Relaxed surfaces of AlZrIrMg (F-43m)

Miller indices refer to the conventional cell with roughly a = 6.4 Å. A slab's termination, or an adsorbate's site, needn't be the most stable one. Unless it was free, the lattice is the bulk crystal's, which may come from another functional.

A (110) slab (7 Al, 7 Ir, 7 Mg and 7 Zr atoms), relaxed in r2SCAN:
28
Lattice="4.5411 0 0 0 6.4221 0 0 0 28.6234" pbc="T T F"
Mg 2.271 5.445 6.415
Al 0 0.182 7.495
Zr 0 3.327 7.523
Ir 2.271 1.581 7.727
Zr 2.271 6.25 9.634
Al 2.271 3.194 9.704
Mg 0 1.576 9.802
Ir 0 4.671 9.827
Ir 2.271 1.495 12.032
Mg 2.271 4.753 12.008
Al 0 6.349 12.027
Zr 0 3.116 12.069
Mg 0 1.488 14.312
Al 2.271 3.118 14.312
Ir 0 4.725 14.312
Zr 2.271 6.322 14.312
Ir 2.271 1.495 16.591
Zr 0 3.116 16.554
Mg 2.271 4.753 16.616
Al 0 6.349 16.596
Mg 0 1.576 18.822
Ir 0 4.671 18.797
Al 2.271 3.194 18.919
Zr 2.271 6.25 18.99
Ir 2.271 1.581 20.896
Al 0 0.182 21.128
Zr 0 3.327 21.1
Mg 2.271 5.445 22.209

A (100) slab (10 Al, 10 Ir, 10 Mg and 10 Zr atoms), relaxed in r2SCAN:
40
Lattice="6.4221 0 0 0 6.4221 0 0 0 31.0553" pbc="T T F"
Mg 2.622 3.753 7.7
Zr 3.483 0.365 7.872
Mg 6.001 2.851 7.915
Al 0.524 5.903 7.902
Ir 1.599 1.501 9.147
Ir 4.81 4.929 9.13
Zr 3.372 3.059 10.519
Zr 6.294 0.108 10.636
Al 0.206 3.399 10.62
Al 3.04 6.217 10.676
Mg 1.645 1.632 12.248
Ir 1.616 4.795 12.326
Mg 4.802 4.764 12.269
Ir 4.79 1.609 12.364
Zr 0.008 3.193 13.902
Al 3.203 3.209 13.905
Al 0.014 6.404 13.876
Zr 3.212 6.408 13.903
Ir 1.605 1.59 15.51
Mg 4.826 1.594 15.501
Mg 1.601 4.805 15.515
Ir 4.822 4.801 15.506
Zr 3.215 3.197 17.113
Al 6.413 3.193 17.14
Al 3.224 6.42 17.111
Zr 6.419 6.404 17.114
Mg 1.625 1.553 18.747
Ir 4.811 1.584 18.69
Ir 1.637 4.82 18.653
Mg 4.782 4.843 18.768
Al 3.386 3.006 20.34
Al 6.221 0.188 20.396
Zr 0.133 3.319 20.38
Zr 3.055 6.27 20.497
Ir 1.617 1.718 21.886
Ir 4.828 4.712 21.869
Al 5.903 2.692 23.115
Zr 2.944 3.576 23.144
Mg 0.425 6.062 23.101
Mg 3.805 0.542 23.316

A (111) slab (4 Al, 4 Ir, 4 Mg and 4 Zr atoms), relaxed in r2SCAN with the first 6 atoms held:
16
Lattice="4.5411 0 0 -2.2706 3.9327 0 0 0 28.9043" pbc="T T F"
Ir 0 0 12.135
Al 0 2.622 13.062
Mg 2.271 1.311 13.989
Zr 0 0 14.916
Ir 0 2.622 15.843
Al 2.271 1.311 16.77
Zr 0 2.622 7.473
Ir 2.271 1.311 8.525
Al 0 0 9.101
Mg 0 2.622 10.246
Zr 2.271 1.311 11.205
Mg 0 0 17.618
Zr 0 2.622 18.672
Ir 2.271 1.311 19.565
Al 0 0 20.277
Mg 0 2.622 21.491

A (331) slab (7 Al, 7 Ir, 7 Mg and 7 Zr atoms), relaxed in r2SCAN with the first 10 atoms held:
28
Lattice="4.5411 0 0 2.2706 9.8971 0 0 0 24.945" pbc="T T F"
Ir 2.271 8.855 10.815
Al 4.541 7.293 11.183
Mg 2.271 5.73 11.552
Zr 4.541 4.167 11.92
Ir 2.271 2.605 12.288
Al 4.541 1.042 12.657
Mg 4.541 9.376 13.025
Zr 2.271 7.814 13.393
Ir 4.541 6.251 13.762
Al 2.271 4.688 14.13
Mg 4.541 8.704 7.454
Zr 4.541 3.28 7.569
Ir 2.271 1.706 8.138
Al 4.541 0.215 8.225
Zr 2.271 6.899 8.964
Ir 4.541 5.193 9.473
Al 2.271 3.788 9.572
Mg 4.541 2.119 10.133
Zr 2.271 0.388 10.342
Mg 4.541 3.175 14.422
Zr 2.27 1.556 14.854
Ir 4.541 0.015 15.26
Al 4.541 8.291 15.462
Zr 4.541 5.304 16.274
Ir 2.27 3.556 16.432
Al 4.541 2.333 16.921
Mg 2.271 7.62 16.896
Mg 2.27 0.463 17.417
